Crystal record: Cu2FeCl4 (I-42m)

This crystal was derived from Cu2CoI4 (I-42m; itself a constructed crystal) by replacing Co by Fe, then replacing I by Cl.

Method
Structure relaxed by HSE06 in our DFT code. Also run on that structure: LDA+U (VASP; U = 5.3 eV on Fe d, U = 4 eV on Cu d). Relaxed separately: r2SCAN (our DFT code) and the machine-learned potential MACE-MPA-0.

Computing times, on virtual CPUs of a shared AMD EPYC server
Method | k-points | One run
HSE06 (our DFT code) | 3×3×2 | 2.4 min on 2 CPUs
r2SCAN (our DFT code) | 7×7×4 | 2.5 min on 2 CPUs
LDA+U (VASP) | 7×7×4 | not given
r2SCAN+rVV10 (our DFT code) | 7×7×4 | 98 s on 2 CPUs
HSE03 (our DFT code) | 3×3×2 | 2.2 min on 2 CPUs
MACE-MPA-0 | n/a | under 1 s on 1 CPU
PBEsol+DMFT (w2dynamics) | 6×6×6 | not given
One run is the wall time to compute the 14-atom cell from scratch, at fixed geometry with those k-points, plus any analysis of its bands, orbitals and charges, which differs between methods. Semilocal runs correct the energies, forces and stresses of HSE06 (our DFT code) and HSE03 (our DFT code) for a coarse k-mesh, and a single run's time leaves them out. DMFT's k-points and times are for primitive cells, which can have fewer atoms, and one run covers its bands and all the iterations of its loop.

The HSE06 k-mesh is coarse, which can put its gap about 0.05 eV off. Bulk Cu2FeCl4 was computed with one antiparallel order, which can lower its symmetry. At its relaxed geometry under PBEsol, the parallel order ends within 15 meV per magnetic atom, so the true order is left open.

Structure
The crystal is tetragonal (I-42m). Its 14-atom cell in POSCAR format:
Cu2FeCl4
1.0
0 5.501 0
-5.501 0 0
0 0 10.9156
Fe Cu Cl
2 4 8
Direct
0 0 0
0.5 0.5 0.5
0 0.5 0.25
0.5 0 0.25
0.5 0 0.75
0 0.5 0.75
0.2617 0.2617 0.6285
0.2617 0.7383 0.3715
0.7383 0.7383 0.6285
0.2383 0.7617 0.8715
0.7617 0.7617 0.1285
0.7617 0.2383 0.8715
0.2383 0.2383 0.1285
0.7383 0.2617 0.3715

Fe has 4 Cl at 2.32 Å; Cu has 4 Cl at 2.36 Å.

Properties
Property | Method and value
Band gap (eV) | HSE06 gives 2.94, r2SCAN gives 0.62, LDA+U gives 2.14
Formation energy (eV/atom) | HSE06 gives −0.925, r2SCAN gives −0.782, MACE-MPA-0 gives −0.630
Volume per atom (Å³) | HSE06 gives 23.59, r2SCAN gives 21.90, MACE-MPA-0 gives 23.35
Bulk modulus (GPa) | MACE-MPA-0 gives 17
Harmonic-mean hole mass (m_e) | r2SCAN gives 2.90
Shear modulus (GPa) | MACE-MPA-0 gives 8

Dynamical mean-field theory (PBEsol+DMFT in w2dynamics; U = 7.2 eV and J = 0.82 eV on Fe d; a static U of 4 eV on Cl p) describes the paramagnet at 600 K. Such results depend on U and J, and a gap is typically 0.6 eV off. The paramagnet is an insulator, whose states are 53% Fe d just below the gap and 0% just above. It has a gap of about 1.9 eV and unscreened d moments of up to 3.9 μB.

Stability
At 0 K, HSE06 finds no imaginary vibration at the zone centre.